Relaxed structures from a DFT study of these cases:
- a 2-atom W cluster on Ru(0001), with a quarter layer of O in hcp hollows (2×2)
- a single W adatom on Ru(0001), with a quarter layer of O in hcp hollows (2×2)
- a 3-atom W cluster on Ru(0001), with a quarter layer of O in hcp hollows (2×2)

They can include metastable forms and reference structures, such as a clean host or a free molecule. Learned potentials proposed many of the starting structures, and made any amorphous part.

A slab (O4Ru64W), relaxed in r2SCAN+rVV10 with the first 32 atoms held:
69
Lattice="10.788 0 0 -5.394 9.3427 0 0 0 26" pbc="T T F"
Ru -0.004 1.56 2
Ru 2.693 1.56 2
Ru 5.39 1.56 2
Ru 8.087 1.56 2
Ru -1.353 3.896 2
Ru 1.344 3.896 2
Ru 4.041 3.896 2
Ru 6.738 3.896 2
Ru -2.701 6.231 2
Ru -0.004 6.231 2
Ru 2.693 6.231 2
Ru 5.39 6.231 2
Ru -4.05 8.567 2
Ru -1.353 8.567 2
Ru 1.344 8.567 2
Ru 4.041 8.567 2
Ru 1.344 0.781 4.126
Ru 4.041 0.781 4.126
Ru 6.738 0.781 4.126
Ru 9.435 0.781 4.126
Ru -0.004 3.117 4.126
Ru 2.693 3.117 4.126
Ru 5.39 3.117 4.126
Ru 8.087 3.117 4.126
Ru -1.353 5.453 4.126
Ru 1.344 5.453 4.126
Ru 4.041 5.453 4.126
Ru 6.738 5.453 4.126
Ru -2.701 7.788 4.126
Ru -0.004 7.788 4.126
Ru 2.693 7.788 4.126
Ru 5.39 7.788 4.126
Ru 2.677 1.543 6.228
Ru -0.008 1.559 6.221
Ru 5.397 1.559 6.234
Ru -0.003 6.218 6.225
Ru 2.688 6.232 6.204
Ru 1.355 8.582 6.243
Ru 8.1 1.562 6.269
Ru -1.35 3.893 6.269
Ru 1.329 3.908 6.281
Ru 4.047 3.912 6.258
Ru 6.73 3.905 6.251
Ru -2.706 6.234 6.253
Ru 5.379 6.216 6.26
Ru -4.044 8.584 6.271
Ru -1.359 8.573 6.251
Ru 4.028 8.572 6.288
Ru 6.773 0.764 8.322
Ru 2.736 3.099 8.284
Ru 5.373 3.131 8.304
Ru 8.04 3.146 8.296
Ru -1.314 5.424 8.302
Ru 6.712 5.433 8.301
Ru -2.76 7.761 8.341
Ru 0.027 7.769 8.324
Ru 5.408 7.764 8.288
Ru 9.347 0.733 8.373
Ru 1.401 0.759 8.354
Ru 4.028 0.881 8.353
Ru -0.004 3.213 8.37
Ru 1.263 5.415 8.376
Ru 4.126 5.398 8.365
Ru 2.685 7.878 8.375
O -0.019 1.567 9.48
O 2.71 6.224 9.481
W -1.058 8.738 10.348
O -2.621 7.834 10.444
O -0.186 9.183 11.758

A slab (O4Ru64W), relaxed in RPBE with the first 32 atoms held:
69
Lattice="10.788 0 0 -5.394 9.3427 0 0 0 26" pbc="T T F"
Ru -0.004 1.56 2
Ru 2.693 1.56 2
Ru 5.39 1.56 2
Ru 8.087 1.56 2
Ru -1.353 3.896 2
Ru 1.344 3.896 2
Ru 4.041 3.896 2
Ru 6.738 3.896 2
Ru -2.701 6.231 2
Ru -0.004 6.231 2
Ru 2.693 6.231 2
Ru 5.39 6.231 2
Ru -4.05 8.567 2
Ru -1.353 8.567 2
Ru 1.344 8.567 2
Ru 4.041 8.567 2
Ru 1.344 0.781 4.126
Ru 4.041 0.781 4.126
Ru 6.738 0.781 4.126
Ru 9.435 0.781 4.126
Ru -0.004 3.117 4.126
Ru 2.693 3.117 4.126
Ru 5.39 3.117 4.126
Ru 8.087 3.117 4.126
Ru -1.353 5.453 4.126
Ru 1.344 5.453 4.126
Ru 4.041 5.453 4.126
Ru 6.738 5.453 4.126
Ru -2.701 7.788 4.126
Ru -0.004 7.788 4.126
Ru 2.693 7.788 4.126
Ru 5.39 7.788 4.126
Ru 2.69 6.231 6.244
Ru 2.682 1.544 6.277
Ru -0.004 1.556 6.262
Ru 5.398 1.556 6.283
Ru 8.102 1.558 6.32
Ru -1.347 3.891 6.322
Ru 1.332 3.906 6.335
Ru 4.047 3.908 6.308
Ru 6.733 3.903 6.3
Ru -2.705 6.232 6.305
Ru 0.001 6.22 6.275
Ru 5.381 6.218 6.309
Ru -4.042 8.581 6.326
Ru -1.356 8.57 6.298
Ru 1.356 8.577 6.295
Ru 4.031 8.57 6.342
Ru 6.765 0.768 8.414
Ru 2.736 3.098 8.377
Ru 5.376 3.123 8.398
Ru 8.043 3.142 8.389
Ru -1.319 5.425 8.396
Ru 6.717 5.434 8.393
Ru 0.021 7.773 8.43
Ru 5.41 7.763 8.381
Ru 9.36 0.736 8.472
Ru 1.387 0.767 8.45
Ru 4.03 0.869 8.455
Ru -0.002 3.199 8.47
Ru 1.276 5.415 8.478
Ru 4.111 5.406 8.463
Ru -2.756 7.759 8.45
Ru 2.69 7.864 8.476
O -0.023 1.567 9.644
O 2.71 6.222 9.645
W -1.055 8.732 10.508
O -2.616 7.813 10.619
O -0.186 9.178 11.942

A slab (O4Ru64W), relaxed in PBEsol with the first 32 atoms held:
69
Lattice="10.788 0 0 -5.394 9.3427 0 0 0 26" pbc="T T F"
Ru -0.004 1.56 2
Ru 2.693 1.56 2
Ru 5.39 1.56 2
Ru 8.087 1.56 2
Ru -1.353 3.896 2
Ru 1.344 3.896 2
Ru 4.041 3.896 2
Ru 6.738 3.896 2
Ru -2.701 6.231 2
Ru -0.004 6.231 2
Ru 2.693 6.231 2
Ru 5.39 6.231 2
Ru -4.05 8.567 2
Ru -1.353 8.567 2
Ru 1.344 8.567 2
Ru 4.041 8.567 2
Ru 1.344 0.781 4.126
Ru 4.041 0.781 4.126
Ru 6.738 0.781 4.126
Ru 9.435 0.781 4.126
Ru -0.004 3.117 4.126
Ru 2.693 3.117 4.126
Ru 5.39 3.117 4.126
Ru 8.087 3.117 4.126
Ru -1.353 5.453 4.126
Ru 1.344 5.453 4.126
Ru 4.041 5.453 4.126
Ru 6.738 5.453 4.126
Ru -2.701 7.788 4.126
Ru -0.004 7.788 4.126
Ru 2.693 7.788 4.126
Ru 5.39 7.788 4.126
Ru 2.68 1.543 6.222
Ru -0.004 1.557 6.215
Ru 5.403 1.556 6.229
Ru 4.049 3.908 6.248
Ru 6.733 3.903 6.241
Ru -2.703 6.23 6.249
Ru -0.001 6.218 6.219
Ru 2.691 6.229 6.2
Ru -1.357 8.569 6.243
Ru 1.356 8.58 6.235
Ru 8.101 1.56 6.259
Ru -1.348 3.891 6.259
Ru 1.333 3.905 6.271
Ru 5.383 6.216 6.25
Ru -4.042 8.579 6.264
Ru 4.032 8.569 6.277
Ru 1.396 0.763 8.341
Ru 6.772 0.764 8.311
Ru 4.032 0.88 8.333
Ru 2.74 3.097 8.273
Ru 5.376 3.126 8.291
Ru 8.041 3.144 8.282
Ru -1.313 5.421 8.291
Ru 4.12 5.401 8.349
Ru 6.716 5.433 8.288
Ru -2.757 7.756 8.336
Ru 0.029 7.769 8.311
Ru 5.411 7.761 8.277
Ru 9.356 0.734 8.355
Ru -0.002 3.204 8.354
Ru 1.271 5.415 8.361
Ru 2.689 7.87 8.358
O -0.021 1.567 9.466
O 2.71 6.224 9.466
W -1.057 8.736 10.331
O -2.619 7.827 10.42
O -0.198 9.176 11.754

A slab (O4Ru64W2), relaxed in r2SCAN+rVV10 with the first 32 atoms held:
70
Lattice="10.788 0 0 -5.394 9.3427 0 0 0 26" pbc="T T F"
Ru -0.004 1.56 2
Ru 2.693 1.56 2
Ru 5.39 1.56 2
Ru 8.087 1.56 2
Ru -1.353 3.896 2
Ru 1.344 3.896 2
Ru 4.041 3.896 2
Ru 6.738 3.896 2
Ru -2.701 6.231 2
Ru -0.004 6.231 2
Ru 2.693 6.231 2
Ru 5.39 6.231 2
Ru -4.05 8.567 2
Ru -1.353 8.567 2
Ru 1.344 8.567 2
Ru 4.041 8.567 2
Ru 1.344 0.781 4.126
Ru 4.041 0.781 4.126
Ru 6.738 0.781 4.126
Ru 9.435 0.781 4.126
Ru -0.004 3.117 4.126
Ru 2.693 3.117 4.126
Ru 5.39 3.117 4.126
Ru 8.087 3.117 4.126
Ru -1.353 5.453 4.126
Ru 1.344 5.453 4.126
Ru 4.041 5.453 4.126
Ru 6.738 5.453 4.126
Ru -2.701 7.788 4.126
Ru -0.004 7.788 4.126
Ru 2.693 7.788 4.126
Ru 5.39 7.788 4.126
Ru -0.014 1.548 6.207
Ru 8.083 1.54 6.21
Ru 5.395 1.568 6.207
Ru -1.351 3.899 6.222
Ru -2.721 6.231 6.246
Ru 0.017 6.234 6.207
Ru 2.707 6.23 6.226
Ru 2.695 1.563 6.27
Ru 1.325 3.906 6.251
Ru 4.043 3.894 6.277
Ru 6.733 3.902 6.279
Ru 5.384 6.236 6.266
Ru -4.052 8.559 6.256
Ru -1.36 8.576 6.26
Ru 1.34 8.578 6.254
Ru 4.042 8.568 6.253
Ru 1.349 0.761 8.295
Ru 9.404 0.785 8.306
Ru 4.055 5.443 8.305
Ru -2.682 7.834 8.301
Ru -0.013 7.754 8.294
Ru 2.662 7.807 8.303
Ru 5.373 7.811 8.297
Ru 3.949 0.728 8.36
Ru 6.822 0.749 8.363
Ru -0.067 3.04 8.358
Ru 2.689 3.118 8.355
Ru 8.09 3.083 8.365
Ru 5.376 3.197 8.37
Ru 6.688 5.453 8.397
Ru -1.346 5.557 8.353
Ru 1.359 5.57 8.376
O 5.364 1.553 9.464
W 0.888 4.073 10.278
W -2.185 4.487 10.311
O 2.433 3.211 10.49
O 7.054 5.323 10.558
O -0.633 4.305 11.423

A slab (O4Ru64W2), relaxed in RPBE with the first 32 atoms held:
70
Lattice="10.788 0 0 -5.394 9.3427 0 0 0 26" pbc="T T F"
Ru -0.004 1.56 2
Ru 2.693 1.56 2
Ru 5.39 1.56 2
Ru 8.087 1.56 2
Ru -1.353 3.896 2
Ru 1.344 3.896 2
Ru 4.041 3.896 2
Ru 6.738 3.896 2
Ru -2.701 6.231 2
Ru -0.004 6.231 2
Ru 2.693 6.231 2
Ru 5.39 6.231 2
Ru -4.05 8.567 2
Ru -1.353 8.567 2
Ru 1.344 8.567 2
Ru 4.041 8.567 2
Ru 1.344 0.781 4.126
Ru 4.041 0.781 4.126
Ru 6.738 0.781 4.126
Ru 9.435 0.781 4.126
Ru -0.004 3.117 4.126
Ru 2.693 3.117 4.126
Ru 5.39 3.117 4.126
Ru 8.087 3.117 4.126
Ru -1.353 5.453 4.126
Ru 1.344 5.453 4.126
Ru 4.041 5.453 4.126
Ru 6.738 5.453 4.126
Ru -2.701 7.788 4.126
Ru -0.004 7.788 4.126
Ru 2.693 7.788 4.126
Ru 5.39 7.788 4.126
Ru 5.394 1.568 6.246
Ru 8.082 1.544 6.257
Ru -0.014 1.552 6.256
Ru 2.696 1.564 6.327
Ru -1.352 3.897 6.269
Ru 1.327 3.903 6.3
Ru 4.042 3.893 6.334
Ru 6.733 3.899 6.335
Ru -2.717 6.23 6.296
Ru 0.012 6.234 6.254
Ru 2.704 6.23 6.272
Ru 5.385 6.234 6.318
Ru -4.051 8.562 6.307
Ru -1.36 8.576 6.312
Ru 1.338 8.577 6.306
Ru 4.041 8.568 6.304
Ru 1.345 0.764 8.387
Ru 9.408 0.787 8.396
Ru 4.05 5.447 8.396
Ru -2.688 7.83 8.392
Ru -0.014 7.757 8.385
Ru 2.663 7.803 8.394
Ru 5.371 7.811 8.388
Ru 3.962 0.731 8.457
Ru 6.808 0.756 8.462
Ru -0.06 3.05 8.468
Ru 2.691 3.119 8.462
Ru 8.089 3.092 8.47
Ru 5.375 3.18 8.462
Ru -1.349 5.545 8.459
Ru 6.687 5.455 8.5
Ru 1.359 5.557 8.48
O 5.364 1.548 9.627
W 0.895 4.078 10.434
W -2.191 4.487 10.466
O 2.439 3.213 10.688
O 7.052 5.324 10.767
O -0.631 4.31 11.602

A slab (O4Ru64W2), relaxed in PBEsol with the first 32 atoms held:
70
Lattice="10.788 0 0 -5.394 9.3427 0 0 0 26" pbc="T T F"
Ru -0.004 1.56 2
Ru 2.693 1.56 2
Ru 5.39 1.56 2
Ru 8.087 1.56 2
Ru -1.353 3.896 2
Ru 1.344 3.896 2
Ru 4.041 3.896 2
Ru 6.738 3.896 2
Ru -2.701 6.231 2
Ru -0.004 6.231 2
Ru 2.693 6.231 2
Ru 5.39 6.231 2
Ru -4.05 8.567 2
Ru -1.353 8.567 2
Ru 1.344 8.567 2
Ru 4.041 8.567 2
Ru 1.344 0.781 4.126
Ru 4.041 0.781 4.126
Ru 6.738 0.781 4.126
Ru 9.435 0.781 4.126
Ru -0.004 3.117 4.126
Ru 2.693 3.117 4.126
Ru 5.39 3.117 4.126
Ru 8.087 3.117 4.126
Ru -1.353 5.453 4.126
Ru 1.344 5.453 4.126
Ru 4.041 5.453 4.126
Ru 6.738 5.453 4.126
Ru -2.701 7.788 4.126
Ru -0.004 7.788 4.126
Ru 2.693 7.788 4.126
Ru 5.39 7.788 4.126
Ru -0.014 1.548 6.203
Ru 8.083 1.541 6.204
Ru 5.395 1.568 6.201
Ru -1.353 3.899 6.214
Ru 1.327 3.904 6.245
Ru -2.721 6.231 6.241
Ru 0.016 6.235 6.2
Ru 2.708 6.23 6.221
Ru -4.052 8.56 6.247
Ru 1.339 8.577 6.245
Ru 4.042 8.567 6.245
Ru 2.694 1.565 6.264
Ru 4.041 3.893 6.27
Ru 6.732 3.903 6.27
Ru 5.385 6.236 6.258
Ru -1.36 8.575 6.25
Ru 3.957 0.73 8.342
Ru 1.347 0.76 8.283
Ru 6.815 0.75 8.348
Ru 9.407 0.782 8.292
Ru -0.071 3.039 8.342
Ru 8.088 3.081 8.348
Ru 4.056 5.446 8.292
Ru -1.341 5.557 8.335
Ru -2.683 7.833 8.288
Ru -0.013 7.756 8.283
Ru 2.664 7.804 8.289
Ru 5.373 7.811 8.284
Ru 2.687 3.12 8.353
Ru 5.376 3.185 8.351
Ru 6.693 5.453 8.39
Ru 1.361 5.57 8.357
O 5.367 1.548 9.451
W 0.882 4.077 10.26
W -2.181 4.481 10.292
O 2.433 3.215 10.46
O 7.052 5.322 10.522
O -0.632 4.314 11.411

A slab (O4Ru64W3), relaxed in r2SCAN+rVV10 with the first 32 atoms held:
71
Lattice="10.788 0 0 -5.394 9.3427 0 0 0 26" pbc="T T F"
Ru -0.004 1.56 2
Ru 2.693 1.56 2
Ru 5.39 1.56 2
Ru 8.087 1.56 2
Ru -1.353 3.896 2
Ru 1.344 3.896 2
Ru 4.041 3.896 2
Ru 6.738 3.896 2
Ru -2.701 6.231 2
Ru -0.004 6.231 2
Ru 2.693 6.231 2
Ru 5.39 6.231 2
Ru -4.05 8.567 2
Ru -1.353 8.567 2
Ru 1.344 8.567 2
Ru 4.041 8.567 2
Ru 1.344 0.781 4.126
Ru 4.041 0.781 4.126
Ru 6.738 0.781 4.126
Ru 9.435 0.781 4.126
Ru -0.004 3.117 4.126
Ru 2.693 3.117 4.126
Ru 5.39 3.117 4.126
Ru 8.087 3.117 4.126
Ru -1.353 5.453 4.126
Ru 1.344 5.453 4.126
Ru 4.041 5.453 4.126
Ru 6.738 5.453 4.126
Ru -2.701 7.788 4.126
Ru -0.004 7.788 4.126
Ru 2.693 7.788 4.126
Ru 5.39 7.788 4.126
Ru 2.695 1.569 6.234
Ru 5.379 1.553 6.224
Ru 8.074 1.576 6.204
Ru 6.743 3.9 6.246
Ru -2.708 6.234 6.248
Ru 0.008 6.232 6.224
Ru 2.697 6.22 6.207
Ru 5.384 6.212 6.198
Ru 1.354 8.574 6.244
Ru 4.04 8.558 6.237
Ru -0.001 1.562 6.256
Ru -1.347 3.897 6.257
Ru 1.345 3.893 6.255
Ru 4.04 3.893 6.256
Ru -4.051 8.574 6.269
Ru -1.342 8.565 6.26
Ru 2.72 3.135 8.302
Ru 5.4 3.123 8.307
Ru -0.008 3.152 8.298
Ru 8.1 3.151 8.303
Ru -1.333 5.454 8.287
Ru 1.349 5.459 8.303
Ru 4.04 5.47 8.298
Ru 6.72 5.457 8.289
Ru 1.371 0.838 8.366
Ru 4.032 0.889 8.377
Ru 6.759 0.91 8.406
Ru 9.405 0.876 8.377
Ru -2.752 7.737 8.353
Ru 0.073 7.742 8.42
Ru 2.732 7.726 8.391
Ru 5.421 7.729 8.365
W -1.055 8.717 10.285
W 1.916 8.934 10.339
W 4.962 9.175 10.298
O 1.079 0.748 10.509
O -2.545 7.755 10.468
O 3.47 8.945 11.45
O 0.384 9.01 11.483

A slab (O4Ru64W3), relaxed in RPBE with the first 32 atoms held:
71
Lattice="10.788 0 0 -5.394 9.3427 0 0 0 26" pbc="T T F"
Ru -0.004 1.56 2
Ru 2.693 1.56 2
Ru 5.39 1.56 2
Ru 8.087 1.56 2
Ru -1.353 3.896 2
Ru 1.344 3.896 2
Ru 4.041 3.896 2
Ru 6.738 3.896 2
Ru -2.701 6.231 2
Ru -0.004 6.231 2
Ru 2.693 6.231 2
Ru 5.39 6.231 2
Ru -4.05 8.567 2
Ru -1.353 8.567 2
Ru 1.344 8.567 2
Ru 4.041 8.567 2
Ru 1.344 0.781 4.126
Ru 4.041 0.781 4.126
Ru 6.738 0.781 4.126
Ru 9.435 0.781 4.126
Ru -0.004 3.117 4.126
Ru 2.693 3.117 4.126
Ru 5.39 3.117 4.126
Ru 8.087 3.117 4.126
Ru -1.353 5.453 4.126
Ru 1.344 5.453 4.126
Ru 4.041 5.453 4.126
Ru 6.738 5.453 4.126
Ru -2.701 7.788 4.126
Ru -0.004 7.788 4.126
Ru 2.693 7.788 4.126
Ru 5.39 7.788 4.126
Ru 5.386 6.217 6.245
Ru -0.003 1.559 6.311
Ru 2.695 1.567 6.286
Ru 5.38 1.553 6.268
Ru 8.078 1.573 6.252
Ru -1.348 3.897 6.309
Ru 1.344 3.894 6.305
Ru 4.041 3.893 6.305
Ru 6.742 3.899 6.296
Ru -2.707 6.237 6.299
Ru 0.007 6.236 6.274
Ru 2.697 6.223 6.253
Ru -4.05 8.572 6.329
Ru -1.342 8.564 6.31
Ru 1.352 8.572 6.289
Ru 4.038 8.559 6.283
Ru 2.719 3.139 8.389
Ru 5.399 3.125 8.397
Ru -0.006 3.153 8.387
Ru 8.098 3.154 8.395
Ru -1.334 5.453 8.377
Ru 1.35 5.454 8.393
Ru 4.041 5.468 8.387
Ru 6.721 5.454 8.377
Ru 1.37 0.838 8.468
Ru 4.032 0.874 8.478
Ru 6.756 0.899 8.505
Ru 9.403 0.86 8.494
Ru -2.747 7.738 8.46
Ru 0.07 7.75 8.538
Ru 2.734 7.731 8.49
Ru 5.418 7.743 8.469
W -1.053 8.711 10.444
W 1.923 8.938 10.481
W 4.972 9.18 10.459
O -2.534 7.717 10.647
O 1.074 0.786 10.704
O 3.482 8.912 11.632
O 0.383 9.038 11.661

A slab (O4Ru64W3), relaxed in PBEsol with the first 32 atoms held:
71
Lattice="10.788 0 0 -5.394 9.3427 0 0 0 26" pbc="T T F"
Ru -0.004 1.56 2
Ru 2.693 1.56 2
Ru 5.39 1.56 2
Ru 8.087 1.56 2
Ru -1.353 3.896 2
Ru 1.344 3.896 2
Ru 4.041 3.896 2
Ru 6.738 3.896 2
Ru -2.701 6.231 2
Ru -0.004 6.231 2
Ru 2.693 6.231 2
Ru 5.39 6.231 2
Ru -4.05 8.567 2
Ru -1.353 8.567 2
Ru 1.344 8.567 2
Ru 4.041 8.567 2
Ru 1.344 0.781 4.126
Ru 4.041 0.781 4.126
Ru 6.738 0.781 4.126
Ru 9.435 0.781 4.126
Ru -0.004 3.117 4.126
Ru 2.693 3.117 4.126
Ru 5.39 3.117 4.126
Ru 8.087 3.117 4.126
Ru -1.353 5.453 4.126
Ru 1.344 5.453 4.126
Ru 4.041 5.453 4.126
Ru 6.738 5.453 4.126
Ru -2.701 7.788 4.126
Ru -0.004 7.788 4.126
Ru 2.693 7.788 4.126
Ru 5.39 7.788 4.126
Ru 2.693 1.568 6.23
Ru 5.378 1.553 6.216
Ru 8.074 1.576 6.198
Ru -1.348 3.897 6.248
Ru 1.345 3.893 6.247
Ru 4.039 3.893 6.246
Ru 6.742 3.9 6.238
Ru -2.708 6.234 6.242
Ru 0.007 6.232 6.219
Ru 2.697 6.22 6.201
Ru 5.385 6.212 6.192
Ru 1.353 8.574 6.235
Ru 4.041 8.559 6.229
Ru 0 1.561 6.25
Ru -4.051 8.574 6.264
Ru -1.341 8.565 6.254
Ru 2.716 3.136 8.288
Ru 5.399 3.123 8.293
Ru -0.009 3.152 8.285
Ru 8.097 3.151 8.288
Ru -1.334 5.451 8.275
Ru 1.353 5.456 8.29
Ru 4.038 5.466 8.284
Ru 6.722 5.454 8.276
Ru -2.751 7.736 8.348
Ru 5.42 7.724 8.346
Ru 1.365 0.837 8.363
Ru 4.031 0.89 8.361
Ru 6.755 0.907 8.385
Ru 9.399 0.876 8.36
Ru 0.078 7.741 8.401
Ru 2.736 7.725 8.37
W -1.047 8.716 10.267
W 1.912 8.931 10.323
W 4.949 9.161 10.278
O -2.551 7.76 10.435
O 1.077 0.731 10.474
O 3.464 8.931 11.436
O 0.383 9.017 11.47
